Relaxed structures: P21/m MoTe2(001) on P-3m1 Ge2As2Te5(0001)

2 cells of MoTe2(001) on 3 of Ge2As2Te5(0001), with [110] along [1-100]; the film is strained by +1.8% and −2.6% in the plane and +0.8% along its normal. The learned potential PET-MAD placed the film on the substrate, for up to three pairs of terminations. DFT then relaxed up to 6 Å on each side of the interface, with the rest of the substrate held and the rest of the film rigid, and the same atoms of each slab alone.

The strained slab of P21/m MoTe2(001) alone (8 Mo and 16 Te atoms), relaxed in r2SCAN+rVV10:
24
Lattice="0 7.1205 0 -6.1665 -3.5602 0 0 0 25.6" pbc="T T F"
Te -4.601 -0.141 7.123
Te -1.516 1.634 7.13
Te -4.621 3.457 7.706
Te -1.538 5.232 7.713
Mo -5.84 -1.547 9.07
Mo -2.763 0.226 9.073
Mo -5.405 1.258 9.289
Mo -2.333 3.03 9.291
Te -3.55 -1.971 10.645
Te -0.466 -0.186 10.639
Te -3.568 1.626 11.244
Te -0.488 3.412 11.235
Te -5.258 -2.571 14.227
Te -2.174 -0.791 14.227
Te -5.249 0.97 14.816
Te -2.165 2.75 14.816
Mo -4.027 -1.138 16.179
Mo -0.944 0.643 16.179
Mo -4.462 3.16 16.39
Mo -1.378 4.94 16.39
Te -3.239 1.046 17.782
Te -0.155 2.826 17.782
Te -3.23 4.584 18.343
Te -0.147 6.364 18.343

The interface (12 As, 12 Ge, 8 Mo and 46 Te atoms), relaxed in r2SCAN+rVV10:
78
Lattice="0 7.1205 0 -6.1665 -3.5602 0 0 0 60.48" pbc="T T F"
Te -4.11 -2.373 7.774
Te -6.165 1.187 7.774
Te -2.054 1.187 7.774
As -6.166 -3.559 9.339
As -4.11 0.002 9.339
As -2.055 3.562 9.339
Te -6.162 -1.186 11.165
Te -4.107 2.375 11.165
Te -2.051 5.935 11.165
Ge -4.111 -2.374 12.863
Ge -2.056 1.187 12.863
Ge 0 4.747 12.863
Te -4.111 0 14.636
Te 0 0 14.636
Te -2.056 3.56 14.636
Ge -2.056 -1.187 16.41
Ge -4.111 2.373 16.41
Ge 0 2.373 16.41
Te -4.111 -2.374 18.111
Te -2.056 1.187 18.111
Te 0 4.747 18.111
As -4.111 0 19.977
As 0 0 19.977
As -2.056 3.56 19.977
Te -2.056 -1.187 21.511
Te -4.111 2.373 21.511
Te 0 2.373 21.511
Te -4.111 -2.374 24.646
Te -2.056 1.187 24.646
Te 0 4.747 24.646
As -4.111 0 26.18
As 0 0 26.18
As -2.056 3.56 26.18
Te -2.056 -1.187 28.047
Te -4.111 2.373 28.047
Te 0 2.373 28.047
Ge -4.111 -2.374 29.748
Ge -2.056 1.187 29.748
Ge 0 4.747 29.748
Te -4.111 0 31.521
Te 0 0 31.521
Te -2.056 3.56 31.521
Ge -2.056 -1.187 33.295
Ge -4.111 2.373 33.295
Ge 0 2.373 33.295
Te -2.042 1.196 34.998
Te -4.111 4.742 35
Te -0.007 4.753 35.003
As -2.072 3.566 36.847
As -0.008 7.104 36.844
As -4.102 0.005 36.877
Te -6.149 -1.175 38.358
Te -2.067 -1.177 38.421
Te -4.116 2.37 38.417
Te -4.585 -0.112 41.725
Te -1.524 1.653 41.724
Te -4.574 3.411 42.311
Te -1.487 5.18 42.315
Mo -3.352 1.294 43.678
Mo -0.268 3.062 43.662
Mo -3.782 -1.514 43.889
Mo -0.706 0.261 43.889
Te -5.65 1.704 45.234
Te -2.56 3.489 45.236
Te -5.631 -1.879 45.835
Te -2.548 -0.101 45.84
Te -4.2 2.765 48.836
Te -1.117 4.546 48.836
Te -4.225 -0.764 49.415
Te -1.142 1.016 49.415
Mo -5.438 1.344 50.791
Mo -2.355 3.124 50.791
Mo -5.012 4.165 50.992
Mo -1.929 5.945 50.992
Te -3.145 0.932 52.393
Te -0.062 2.712 52.393
Te -3.16 4.518 52.948
Te -0.077 6.298 52.948

The strained slab of P21/m MoTe2(001) alone (8 Mo and 16 Te atoms), relaxed in r2SCAN+rVV10:
24
Lattice="0 7.1205 0 -6.1665 -3.5602 0 0 0 25.6" pbc="T T F"
Te -4.56 -0.077 7.13
Te -1.476 1.699 7.126
Te -4.542 3.452 7.716
Te -1.458 5.228 7.71
Mo -3.317 1.334 9.073
Mo -0.236 3.11 9.07
Mo -3.748 -1.47 9.295
Mo -0.675 0.303 9.295
Te -5.613 1.745 10.639
Te -2.528 3.53 10.643
Te -5.598 -1.839 11.238
Te -2.518 -0.054 11.246
Te -4.203 2.875 14.241
Te -1.12 4.655 14.241
Te -4.228 -0.655 14.82
Te -1.145 1.125 14.82
Mo -5.441 1.453 16.196
Mo -2.358 3.233 16.196
Mo -5.015 -2.846 16.397
Mo -1.932 -1.066 16.397
Te -3.148 1.041 17.799
Te -0.065 2.821 17.799
Te -3.163 4.628 18.353
Te -0.08 6.408 18.353
